Relaxed structures from a DFT study of interstitial H near the interface of Al2O3 on GaN(0001)

They can include metastable forms and reference structures, such as a clean host or a free molecule. Learned potentials proposed many of the starting structures, and made any amorphous part.

A periodic cell (Al52Ga75H5N75O79, charge -1), relaxed in r2SCAN:
286
Lattice="11.4785 0 0 -0.4415 11.47 0 -0.3313 -0.3754 23.6772" pbc="T T T"
N 3.452 0.921 0.034
N 2.554 3.989 0.018
N 8.772 2.461 0.135
N 10.983 4.777 0.14
N 7.898 5.499 0.065
N 6.975 8.56 0.142
N 6.558 0.183 0.226
N 0.352 1.679 0.234
N 4.754 6.29 0.183
N 3.904 9.39 0.151
N 0.803 10.045 0.201
N 1.696 7.056 0.262
N 10.064 7.817 0.313
N 9.172 10.892 0.279
Ga 5.178 1.496 0.674
Ga 2.171 2.201 0.713
Ga 7.383 3.744 0.683
Ga 4.317 4.481 0.731
Ga 8.319 0.728 0.847
Ga 10.506 3.001 0.785
Ga 1.266 5.225 0.78
Ga 9.603 5.996 0.82
Ga 6.574 6.753 0.765
Ga 3.488 7.604 0.806
Ga 5.669 9.834 0.798
Ga 2.564 10.65 0.77
Ga 10.978 11.334 0.84
Ga 0.349 8.322 0.897
Ga 8.699 9.084 0.876
N 5.198 1.451 2.672
N 2.116 2.211 2.691
N 10.509 2.974 2.739
N 7.403 3.731 2.683
N 4.31 4.494 2.704
N 1.243 5.259 2.735
N 6.538 6.79 2.731
N 5.651 9.858 2.748
N 2.554 10.628 2.738
N 8.293 0.692 2.779
N 9.62 6.012 2.771
N 3.44 7.573 2.752
N 0.355 8.312 2.82
N 8.727 9.09 2.807
N 10.951 11.375 2.779
Ga 3.442 0.945 3.344
Ga 5.645 3.222 3.33
Ga 4.766 6.279 3.344
Ga 6.511 0.186 3.361
Ga 0.359 1.7 3.371
Ga 8.73 2.484 3.372
Ga 2.557 3.979 3.365
Ga 10.955 4.75 3.388
Ga 7.844 5.5 3.363
Ga 1.685 7.034 3.402
Ga 10.053 7.8 3.406
Ga 6.956 8.573 3.397
Ga 3.878 9.361 3.376
Ga 0.803 10.108 3.407
Ga 9.176 10.882 3.407
N 6.51 0.18 5.314
N 3.42 0.937 5.306
N 0.34 1.692 5.327
N 8.729 2.469 5.332
N 5.637 3.227 5.294
N 2.536 3.984 5.325
N 10.937 4.749 5.344
N 7.838 5.516 5.319
N 4.754 6.29 5.305
N 1.663 7.035 5.349
N 6.956 8.586 5.344
N 3.865 9.352 5.327
N 10.048 7.805 5.353
N 0.778 10.101 5.352
N 9.17 10.876 5.354
Ga 5.181 1.449 5.944
Ga 4.311 4.503 5.924
Ga 11.38 -0.09 5.985
Ga 8.276 0.679 5.964
Ga 2.098 2.199 5.971
Ga 10.498 2.963 5.976
Ga 7.395 3.738 5.957
Ga 1.217 5.258 5.99
Ga 9.6 6.02 5.969
Ga 6.519 6.796 5.953
Ga 3.429 7.563 5.954
Ga 0.336 8.314 5.983
Ga 8.73 9.087 5.981
Ga 5.629 9.87 5.962
Ga 2.54 10.626 5.966
N -0.098 -0.105 7.935
N 8.268 0.666 7.916
N 5.16 1.452 7.89
N 2.078 2.195 7.931
N 10.492 2.951 7.934
N 7.389 3.74 7.911
N 4.3 4.514 7.868
N 9.583 6.018 7.918
N 6.518 6.815 7.902
N 3.413 7.569 7.904
N 0.326 8.303 7.934
N 8.738 9.082 7.929
N 5.615 9.883 7.908
N 2.518 10.621 7.911
N 1.196 5.259 7.958
Ga 8.712 2.448 8.539
Ga 5.608 3.231 8.512
Ga 2.555 3.98 8.524
Ga 4.75 6.297 8.504
Ga 6.952 8.618 8.532
Ga 3.848 9.361 8.539
Ga 6.486 0.203 8.564
Ga 3.409 0.921 8.564
Ga 0.318 1.66 8.604
Ga 10.88 4.747 8.574
Ga 7.82 5.531 8.567
Ga 1.659 7.056 8.573
Ga 10.044 7.784 8.588
Ga 0.772 10.076 8.593
Ga 9.171 10.872 8.57
N 5.587 3.251 10.443
N 4.751 6.316 10.432
N 6.443 0.261 10.512
N 3.376 0.909 10.513
N 8.701 2.449 10.475
N 2.575 3.977 10.474
N 10.842 4.744 10.543
N 7.78 5.538 10.53
N 10.038 7.751 10.538
N 6.945 8.674 10.465
N 3.83 9.373 10.473
N 0.776 10.009 10.543
N 9.181 10.876 10.508
N 0.297 1.621 10.588
N 1.673 7.031 10.553
Ga 7.354 3.719 11.042
Ga 1.195 5.215 10.974
Ga 2.084 2.197 11.11
Ga 10.439 2.925 11.123
Ga 4.337 4.554 11.088
Ga 6.478 6.878 11.097
Ga 3.461 7.596 11.091
Ga 8.737 9.104 11.098
Ga 5.59 9.939 11.097
Ga 8.248 0.66 11.172
Ga 5.092 1.524 11.184
Ga 2.504 10.597 11.192
Ga 9.506 6.023 11.291
Ga 0.308 8.238 11.253
Ga -0.544 11.248 11.268
H 8.281 0.549 12.695
O 1.092 5.007 12.798
O 1.83 2.413 12.921
O 7.253 3.354 12.855
O 6.522 7.399 12.863
O 3.852 7.56 12.897
O 9.013 8.94 12.919
O 5.252 10.068 12.902
O 4.649 1.988 12.971
O 4.721 4.776 12.952
O -0.291 10.602 13.024
O 10.362 3.026 13.051
O 8.991 6.127 13.143
O 0.185 7.801 13.136
O 2.486 10.794 13.057
Al 0.54 3.527 13.687
Al 8.087 7.664 13.695
Al 5.575 3.314 13.788
Al 5.25 8.47 13.842
Al 8.679 2.946 13.875
Al 4.036 6.12 13.904
Al 0.846 6.35 13.908
Al 4.046 10.982 14.014
Al 10.512 9.165 14.067
Al 2.94 2.326 14.338
Al 1.052 11.078 14.26
O 8.594 1.338 14.652
O 2.437 6.153 14.726
O -0.276 5.279 14.832
O 0.329 0.839 14.921
Al 9.36 5.764 14.932
O 6.92 8.651 14.87
O 5.521 0.537 15.029
O 4.238 9.499 15.023
O 3.089 0.681 15.103
O 4.146 3.48 15.069
O 5.03 6.901 15.1
O 9.557 7.652 15.104
O 6.676 3.009 15.211
O 1.439 3.139 15.184
O 8.94 4.065 15.157
O 0.631 9.551 15.193
O 9.406 10.279 15.177
Al 10.095 0.544 15.25
Al 7.028 1.195 15.588
O 7.496 5.992 15.718
Al 7.945 9.669 15.935
Al 6.444 7.368 16.167
Al 7.437 4.254 16.287
Al 0.596 2.061 16.38
Al 2.522 6.51 16.459
O 7.264 11.133 16.545
Al 4.498 0.907 16.554
O 10.277 1.64 16.629
Al -0.083 5.188 16.625
Al 4.059 9.256 16.724
Al 4.287 3.888 16.8
O 0.778 6.728 16.766
O 2.672 8.207 16.775
Al 0.903 8.774 16.783
O 9.766 5.83 16.915
Al 9.498 7.597 17.097
O 7.894 8.334 17.122
O 6.208 1.496 17.2
O 0.239 3.665 17.421
O 5.888 4.528 17.367
O 3.172 5.183 17.416
O 5.299 8.124 17.395
O 10.663 8.882 17.385
O 1.446 1.107 17.494
O 3.835 2.33 17.495
O 3.938 10.846 17.526
O 8.511 3.822 17.757
Al 9.518 2.419 17.974
Al 7.133 0.367 18.095
O 1.44 9.676 18.323
Al 1.549 -0.072 18.673
O 8.554 1.126 18.744
Al 9.085 5.323 18.696
O 9.62 7.104 18.975
Al 5.025 7.776 19.118
Al 10.426 9.415 19.055
Al 5.926 4.753 19.172
O 6.007 10.634 19.173
Al 3.675 2.206 19.309
Al 0.395 3.483 19.307
O -0.495 11.092 19.325
O 10.645 2.204 19.356
O 2.238 3.568 19.45
O 10.758 4.936 19.384
Al 2.944 5.296 19.376
O 4.638 6.073 19.396
O 1.668 6.614 19.433
O 8.829 10.114 19.416
Al 4.148 10.916 19.448
H 5.086 1.075 19.486
O 3.702 8.906 19.512
Al 1.892 8.454 19.647
O 2.917 0.495 19.659
Al 9.959 0.528 19.695
O 7.567 5.195 19.724
O 4.933 3.435 19.79
Al -0.231 6.646 19.799
Al 7.24 9.591 19.798
O 6.526 8.036 19.948
O 0.061 8.428 20.013
O 0.538 3.613 21.285
O 3.067 5.161 21.305
O 9.397 0.657 21.417
O 6.809 2.132 21.39
O 3.48 2.254 21.443
O 3.932 10.73 21.354
O 10.787 6.288 21.549
O 1.968 8.707 21.475
Al 5.338 3.001 21.613
O 9.008 3.864 21.588
O 5.85 4.86 21.629
O 7.316 9.736 21.591
O 1.37 -0.186 21.654
Al 3 0.449 21.713
Al 7.641 5.148 21.663
O 8.059 6.93 21.749
O 4.822 7.688 21.738
Al 2.26 3.624 21.756
O 10.101 9.253 21.824
Al 8.415 2.147 21.929
Al 10.646 4.505 21.936
Al 6.651 8.075 21.874
Al 3.635 9.061 21.938
Al 4.484 5.94 21.997
Al 0.469 9.656 21.965
Al 8.819 10.48 22.124
Al 9.671 7.52 22.16
H 6.249 -0.204 22.881
H 0.05 1.218 22.891
H 1.341 6.727 22.919
N 5.286 2.884 23.658

A periodic cell (Al52Ga75H5N75O79, charge -1), relaxed in r2SCAN:
286
Lattice="11.4785 0 0 -0.4415 11.47 0 -0.3313 -0.3754 23.6772" pbc="T T T"
N 7.884 5.505 0.04
N 0.818 10.099 0.046
N 8.759 2.465 0.111
N 2.543 4.015 0.093
N 10.973 4.793 0.116
N 6.559 0.181 0.233
N 0.357 1.696 0.193
N 4.77 6.271 0.165
N 1.703 7.07 0.248
N 6.988 8.561 0.151
N 3.927 9.372 0.182
N 10.07 7.838 0.282
N 9.175 10.899 0.289
Ga 5.181 1.495 0.678
Ga 2.179 2.201 0.705
Ga 7.374 3.747 0.672
Ga 2.569 10.635 0.741
Ga 8.318 0.74 0.849
Ga 10.493 3.017 0.763
Ga 4.333 4.477 0.751
Ga 1.24 5.252 0.799
Ga 9.597 6.012 0.794
Ga 6.576 6.757 0.766
Ga 3.502 7.581 0.807
Ga 0.363 8.368 0.828
Ga 5.689 9.834 0.819
Ga 10.987 11.345 0.798
Ga 8.708 9.089 0.878
N 5.197 1.448 2.67
N 2.123 2.206 2.678
N 10.513 2.977 2.718
N 7.408 3.734 2.677
N 4.318 4.495 2.716
N 1.237 5.269 2.743
N 9.623 6.02 2.749
N 6.541 6.792 2.729
N 3.448 7.568 2.749
N 2.553 10.628 2.709
N 10.965 11.381 2.743
N 8.298 0.698 2.778
N 0.365 8.336 2.766
N 8.735 9.095 2.804
N 5.66 9.861 2.759
Ga 3.443 0.94 3.344
Ga 5.652 3.22 3.335
Ga 6.517 0.19 3.369
Ga 0.363 1.703 3.361
Ga 8.737 2.49 3.371
Ga 2.559 3.981 3.359
Ga 10.951 4.753 3.383
Ga 7.85 5.503 3.357
Ga 4.772 6.278 3.354
Ga 1.684 7.049 3.388
Ga 10.069 7.807 3.386
Ga 6.966 8.573 3.4
Ga 3.88 9.362 3.367
Ga 0.808 10.117 3.399
Ga 9.189 10.889 3.395
N 6.518 0.181 5.319
N 3.427 0.935 5.305
N 0.349 1.693 5.32
N 8.742 2.47 5.329
N 5.646 3.222 5.297
N 2.542 3.98 5.319
N 10.943 4.746 5.335
N 7.848 5.516 5.31
N 4.76 6.289 5.307
N 1.665 7.041 5.335
N 10.061 7.806 5.336
N 6.963 8.588 5.343
N 3.867 9.357 5.318
N 0.786 10.106 5.343
N 9.183 10.882 5.344
Ga 4.317 4.498 5.926
Ga 6.53 6.795 5.949
Ga 3.433 7.568 5.946
Ga 11.39 -0.086 5.991
Ga 8.286 0.681 5.966
Ga 5.187 1.446 5.956
Ga 2.107 2.197 5.979
Ga 10.51 2.962 5.983
Ga 7.407 3.737 5.956
Ga 1.224 5.257 5.982
Ga 9.61 6.02 5.962
Ga 0.344 8.32 5.981
Ga 8.74 9.091 5.969
Ga 5.631 9.87 5.963
Ga 2.547 10.628 5.976
N -0.086 -0.102 7.944
N 8.279 0.667 7.918
N 5.167 1.445 7.904
N 2.093 2.188 7.94
N 10.513 2.948 7.943
N 7.407 3.735 7.905
N 4.309 4.505 7.868
N 1.208 5.25 7.947
N 9.597 6.011 7.908
N 6.53 6.811 7.891
N 3.418 7.572 7.889
N 0.336 8.307 7.93
N 8.744 9.088 7.914
N 5.615 9.882 7.909
N 2.526 10.625 7.923
Ga 8.731 2.447 8.547
Ga 5.627 3.228 8.513
Ga 2.564 3.973 8.539
Ga 4.755 6.299 8.485
Ga 6.956 8.616 8.521
Ga 6.499 0.197 8.575
Ga 3.418 0.919 8.602
Ga 0.341 1.66 8.631
Ga 10.898 4.747 8.585
Ga 7.831 5.528 8.56
Ga 1.67 7.047 8.561
Ga 10.046 7.784 8.566
Ga 3.848 9.356 8.555
Ga 0.783 10.077 8.608
Ga 9.179 10.873 8.575
N 5.623 3.245 10.439
N 4.752 6.318 10.401
N 6.944 8.666 10.448
N 6.467 0.246 10.526
N 8.734 2.448 10.483
N 2.59 3.967 10.491
N 7.792 5.537 10.518
N 1.682 7.015 10.526
N 10.029 7.75 10.502
N 3.821 9.363 10.492
N 9.187 10.874 10.515
N 3.392 0.906 10.565
N 0.332 1.62 10.623
N 10.864 4.746 10.562
N 0.785 10.009 10.562
Ga 1.218 5.213 11.011
Ga 10.474 2.925 11.143
Ga 7.387 3.72 11.051
Ga 4.365 4.556 11.067
Ga 6.472 6.866 11.073
Ga 3.459 7.572 11.104
Ga 8.732 9.094 11.078
Ga 5.591 9.921 11.106
Ga 8.267 0.662 11.186
Ga 5.131 1.523 11.202
Ga 2.11 2.205 11.194
Ga 0.307 8.214 11.2
Ga 2.508 10.591 11.248
Ga 9.515 6.03 11.285
Ga -0.54 11.244 11.291
H 8.315 0.611 12.719
O 1.162 5.022 12.844
O 6.475 7.391 12.832
O 7.342 3.363 12.875
O 4.804 4.804 12.885
O 3.787 7.462 12.915
O 8.966 8.893 12.897
O 5.204 10.012 12.899
O 4.769 1.991 12.98
O 1.872 2.483 13.017
O 0.108 7.716 13.019
O -0.352 10.616 13.05
O 10.43 3.007 13.076
O 8.955 6.099 13.123
O 2.46 10.794 13.141
Al 5.642 3.358 13.745
Al 8.025 7.625 13.667
Al 0.558 3.579 13.788
Al 5.177 8.401 13.834
Al 8.769 2.907 13.878
Al 0.834 6.385 13.921
Al 3.984 6.011 13.964
Al 10.454 9.059 14.026
Al 4.075 10.988 14.044
Al 1.009 10.862 14.314
Al 2.949 2.418 14.451
O 8.721 1.346 14.754
O -0.284 5.233 14.815
O 2.376 6.219 14.817
Al 9.325 5.745 14.905
O 6.905 8.621 14.865
O 5.712 0.387 15.02
O 4.119 3.755 14.971
O 0.503 9.267 15.033
O 4.162 9.441 15.006
O 3.356 0.848 15.136
O 5.035 6.861 15.073
O 9.61 7.599 15.071
O 0.47 0.67 15.15
O 6.654 2.984 15.23
O 8.988 4.019 15.181
O 9.388 10.207 15.166
O 1.397 3.076 15.344
Al 10.176 0.437 15.356
Al 7.117 1.177 15.607
O 7.493 5.939 15.601
Al 7.93 9.629 15.945
Al 6.464 7.313 16.125
Al 7.476 4.225 16.29
H 1.738 10.747 16.29
Al 4.625 0.877 16.494
Al 0.684 1.9 16.608
Al -0.201 5.007 16.617
Al 2.354 6.515 16.572
O 7.342 11.11 16.613
Al 4.363 4.029 16.718
Al 4.006 9.193 16.701
O 10.393 1.355 16.842
Al 1.038 9.377 16.782
O 9.702 5.829 16.918
O 2.524 8.237 16.905
Al 9.673 7.636 17.016
O 0.73 6.343 17.069
O 7.988 8.256 17.073
O 6.237 1.481 17.218
O 3.892 2.413 17.261
O 5.951 4.562 17.372
O 3.27 5.266 17.439
O 5.309 8.076 17.351
O 10.834 8.957 17.413
O -0.061 3.485 17.481
O 4.071 10.798 17.499
O 8.539 3.803 17.761
Al 9.656 2.464 17.993
Al 7.202 0.393 18.11
O 1.585 1.428 18.131
O 1.624 9.889 18.608
Al 9.083 5.364 18.671
O 8.554 1.219 18.771
Al 3.301 2.333 18.918
O 9.735 7.213 18.955
Al 5.101 7.694 19.067
Al 10.349 9.355 19.084
Al 1.592 0.007 19.241
Al 5.915 4.65 19.198
O 2.155 3.702 19.328
O 5.959 10.828 19.293
O -0.578 11.063 19.319
Al 0.343 3.478 19.376
O 10.731 4.953 19.43
Al 2.959 5.34 19.375
O 8.741 10.13 19.377
Al 4.124 10.678 19.374
O 10.618 2.201 19.516
O 4.686 6.028 19.453
O 1.721 6.659 19.51
O 3.798 8.827 19.473
O 3.439 0.65 19.637
Al 9.905 0.525 19.692
O 4.823 3.291 19.674
O 7.565 5.209 19.7
Al 1.967 8.464 19.654
Al -0.158 6.67 19.768
O 6.536 8.105 19.936
Al 7.162 9.695 19.863
O 0.117 8.502 20.088
O 1.598 -0.236 21.181
O 0.57 3.638 21.313
O 3.076 5.136 21.313
O 4.007 10.648 21.347
O 9.351 0.643 21.425
O 6.747 2.092 21.352
Al 5.253 2.953 21.541
O 5.838 4.778 21.541
O 10.803 6.318 21.532
O 2.054 8.673 21.485
O 3.435 2.311 21.592
O 8.985 3.86 21.582
Al 7.632 5.139 21.638
O 7.277 9.762 21.64
Al 3.196 0.484 21.686
O 8.052 6.928 21.725
O 4.863 7.653 21.756
O 10.061 9.28 21.771
Al 0.5 9.613 21.765
Al 8.365 2.14 21.895
Al 2.26 3.656 21.881
Al 10.633 4.528 21.901
Al 6.662 8.077 21.883
Al 4.509 5.906 21.972
Al 3.689 9.017 21.994
Al 9.667 7.535 22.126
Al 8.794 10.488 22.144
H 0.01 1.295 22.849
H 6.257 -0.22 22.888
H 1.365 6.721 22.904
N 3.116 0.523 23.667
N 5.284 2.875 23.661

A periodic cell (Al52Ga75H5N75O79, charge -1), relaxed in r2SCAN:
286
Lattice="11.4785 0 0 -0.4415 11.47 0 -0.3313 -0.3754 23.6772" pbc="T T T"
N 5.628 3.266 0.006
N 7.884 5.518 0.045
N 3.487 0.931 0.09
N 8.77 2.476 0.126
N 2.545 4.024 0.092
N 10.976 4.805 0.118
N 6.976 8.577 0.144
N 6.568 0.192 0.245
N 0.365 1.707 0.244
N 4.757 6.29 0.182
N 3.906 9.385 0.202
N 0.819 10.098 0.202
N 1.692 7.077 0.274
N 10.066 7.847 0.293
N 9.187 10.913 0.295
Ga 5.205 1.514 0.719
Ga 2.185 2.214 0.74
Ga 7.386 3.761 0.684
Ga 10.507 3.026 0.77
Ga 4.331 4.487 0.758
Ga 1.243 5.259 0.802
Ga 9.598 6.023 0.796
Ga 6.571 6.771 0.765
Ga 3.487 7.596 0.83
Ga 5.676 9.846 0.815
Ga 2.578 10.663 0.806
Ga 8.328 0.746 0.853
Ga 0.353 8.362 0.878
Ga 8.703 9.103 0.876
Ga 10.989 11.365 0.856
N 5.213 1.461 2.705
N 2.127 2.22 2.713
N 10.515 2.989 2.731
N 7.413 3.745 2.686
N 4.32 4.504 2.726
N 6.542 6.801 2.731
N 8.302 0.705 2.785
N 1.239 5.275 2.751
N 9.624 6.028 2.754
N 3.446 7.577 2.77
N 0.36 8.333 2.81
N 8.733 9.104 2.807
N 5.66 9.869 2.762
N 2.563 10.639 2.765
N 10.96 11.392 2.791
Ga 5.658 3.235 3.346
Ga 6.525 0.194 3.377
Ga 3.452 0.956 3.364
Ga 0.364 1.717 3.378
Ga 8.74 2.498 3.373
Ga 2.561 3.994 3.373
Ga 10.951 4.764 3.388
Ga 7.852 5.514 3.36
Ga 4.774 6.287 3.358
Ga 1.684 7.051 3.406
Ga 10.061 7.813 3.399
Ga 6.965 8.582 3.4
Ga 3.888 9.367 3.387
Ga 0.807 10.121 3.418
Ga 9.184 10.894 3.41
N 6.522 0.184 5.327
N 3.43 0.943 5.322
N 0.348 1.701 5.334
N 8.74 2.475 5.333
N 5.648 3.232 5.307
N 2.544 3.991 5.332
N 10.942 4.755 5.344
N 7.848 5.522 5.315
N 4.763 6.295 5.315
N 10.057 7.811 5.349
N 6.966 8.592 5.346
N 3.874 9.358 5.337
N 1.668 7.044 5.353
N 0.786 10.108 5.361
N 9.18 10.883 5.357
Ga 4.32 4.506 5.931
Ga 11.389 -0.082 5.991
Ga 8.288 0.687 5.969
Ga 5.193 1.453 5.954
Ga 2.107 2.205 5.978
Ga 10.506 2.969 5.981
Ga 7.409 3.744 5.959
Ga 1.224 5.263 5.99
Ga 9.608 6.027 5.967
Ga 6.532 6.8 5.953
Ga 3.436 7.569 5.955
Ga 0.343 8.322 5.986
Ga 8.74 9.094 5.979
Ga 5.639 9.873 5.967
Ga 2.548 10.631 5.975
N -0.087 -0.103 7.943
N 8.281 0.67 7.92
N 5.171 1.448 7.899
N 2.09 2.193 7.936
N 10.506 2.95 7.938
N 7.404 3.739 7.91
N 4.312 4.51 7.873
N 9.593 6.016 7.914
N 6.532 6.814 7.898
N 3.421 7.57 7.901
N 0.335 8.304 7.936
N 8.748 9.086 7.925
N 5.625 9.883 7.912
N 2.526 10.623 7.92
N 1.206 5.255 7.957
Ga 8.727 2.45 8.545
Ga 5.626 3.227 8.511
Ga 2.566 3.975 8.527
Ga 4.761 6.299 8.492
Ga 6.962 8.615 8.526
Ga 3.857 9.361 8.539
Ga 6.502 0.202 8.567
Ga 3.419 0.922 8.575
Ga 0.334 1.663 8.612
Ga 10.889 4.746 8.573
Ga 7.83 5.528 8.565
Ga 1.669 7.052 8.567
Ga 10.051 7.783 8.578
Ga 0.781 10.076 8.599
Ga 9.18 10.874 8.572
N 5.612 3.237 10.441
N 4.762 6.315 10.412
N 6.467 0.253 10.515
N 3.389 0.905 10.526
N 8.723 2.446 10.48
N 2.591 3.964 10.478
N 10.853 4.737 10.541
N 7.789 5.528 10.525
N 1.685 7.018 10.543
N 10.041 7.744 10.522
N 6.955 8.664 10.456
N 3.838 9.37 10.472
N 9.188 10.874 10.511
N 0.319 1.621 10.596
N 0.783 10.004 10.554
Ga 1.209 5.202 10.969
Ga 2.102 2.194 11.144
Ga 10.462 2.92 11.131
Ga 7.374 3.712 11.052
Ga 4.36 4.549 11.059
Ga 6.486 6.867 11.086
Ga 3.471 7.587 11.08
Ga 8.744 9.097 11.083
Ga 5.603 9.929 11.086
Ga 8.265 0.661 11.181
Ga 5.115 1.51 11.184
Ga 0.314 8.219 11.229
Ga 2.515 10.592 11.197
Ga 9.516 6.016 11.279
Ga -0.537 11.253 11.265
H 8.317 0.593 12.712
O 1.095 4.971 12.786
O 6.529 7.387 12.849
O 7.292 3.318 12.868
O 4.794 4.774 12.894
O 3.864 7.538 12.882
O 9.012 8.924 12.902
O 5.264 10.059 12.887
O 4.704 1.939 12.978
O 1.843 2.398 12.966
O -0.317 10.651 13.036
O 10.398 2.973 13.067
O 8.991 6.097 13.12
O 0.164 7.761 13.092
O 2.497 10.796 13.071
Al 0.548 3.529 13.741
Al 8.092 7.642 13.684
Al 5.604 3.3 13.76
Al 5.252 8.454 13.824
Al 8.727 2.893 13.874
Al 4.055 6.077 13.87
Al 0.842 6.327 13.879
Al 10.494 9.142 14.043
Al 4.084 10.987 14.003
Al 1.057 11.013 14.245
Al 2.94 2.324 14.389
O 8.656 1.329 14.739
O 2.441 6.114 14.67
O -0.269 5.21 14.797
Al 9.349 5.733 14.907
O 6.914 8.638 14.851
O 5.589 0.492 15.039
O 4.139 3.575 14.971
O 4.248 9.49 14.999
O 0.439 0.714 15.125
O 3.159 0.682 15.144
O 8.943 4.03 15.149
O 5.03 6.865 15.078
O 9.541 7.617 15.069
O 0.607 9.456 15.086
O 6.651 2.981 15.239
O 9.396 10.253 15.168
Al 10.158 0.498 15.334
O 1.437 3.077 15.25
Al 7.061 1.184 15.627
O 7.497 5.963 15.67
Al 7.939 9.641 15.932
Al 6.444 7.338 16.139
Al 7.452 4.239 16.278
Al 2.517 6.489 16.395
Al 4.543 0.86 16.534
Al 0.685 2.002 16.538
Al -0.098 5.157 16.597
O 7.288 11.103 16.595
O 10.361 1.554 16.739
Al 4.339 3.971 16.693
O 0.764 6.698 16.683
O 2.665 8.171 16.68
Al 0.865 8.712 16.677
Al 4.043 9.214 16.691
O 9.76 5.801 16.885
Al 9.467 7.556 17.091
O 7.866 8.285 17.093
O 6.201 1.459 17.249
O 3.875 2.39 17.3
O 10.611 8.855 17.311
O 0.184 3.654 17.442
O 5.912 4.54 17.361
O 3.199 5.207 17.369
O 5.296 8.089 17.366
O 3.973 10.797 17.527
O 8.514 3.811 17.753
O 1.575 1.327 17.898
Al 9.551 2.437 17.995
O 1.378 9.721 18.031
Al 7.171 0.364 18.123
Al 9.071 5.31 18.709
Al 1.706 -0.143 18.846
O 8.565 1.157 18.766
O 9.591 7.074 18.947
Al 3.42 2.379 19.009
Al 10.429 9.487 18.95
Al 5.045 7.718 19.08
Al 5.893 4.664 19.186
Al 0.375 3.506 19.329
O 5.94 10.787 19.302
O -0.468 11.127 19.311
O 10.623 2.243 19.418
O 2.201 3.684 19.355
O 10.745 4.948 19.416
Al 2.897 5.393 19.37
O 4.64 6.028 19.399
O 1.646 6.694 19.389
O 3.711 8.837 19.44
O 8.804 10.146 19.362
Al 4.064 10.681 19.468
O 3.398 0.69 19.596
Al 1.842 8.64 19.609
Al 9.983 0.554 19.706
O 4.885 3.278 19.707
O 7.535 5.169 19.718
Al -0.231 6.694 19.768
Al 7.21 9.677 19.839
O 6.497 8.117 19.942
O 0.031 8.486 19.916
H 1.926 10.277 20.023
O 0.566 3.647 21.293
O 3.038 5.18 21.304
O 9.394 0.668 21.42
O 6.766 2.099 21.381
O 3.922 10.659 21.388
O 10.786 6.331 21.526
O 3.451 2.325 21.602
Al 5.275 2.96 21.593
O 8.99 3.874 21.581
O 5.81 4.809 21.571
Al 7.618 5.154 21.649
O 1.922 8.615 21.556
O 7.348 9.753 21.616
O 1.431 -0.05 21.678
O 8.049 6.947 21.727
O 4.814 7.678 21.744
Al 3.094 0.51 21.789
O 10.146 9.302 21.82
Al 8.386 2.152 21.915
Al 2.254 3.666 21.869
Al 10.64 4.539 21.901
Al 6.644 8.097 21.876
Al 4.474 5.928 21.993
Al 3.582 9.005 22.008
Al 0.525 9.749 21.961
Al 9.675 7.562 22.134
Al 8.851 10.502 22.145
H 6.251 -0.193 22.9
H 0.09 1.238 22.902
H 1.352 6.766 22.931
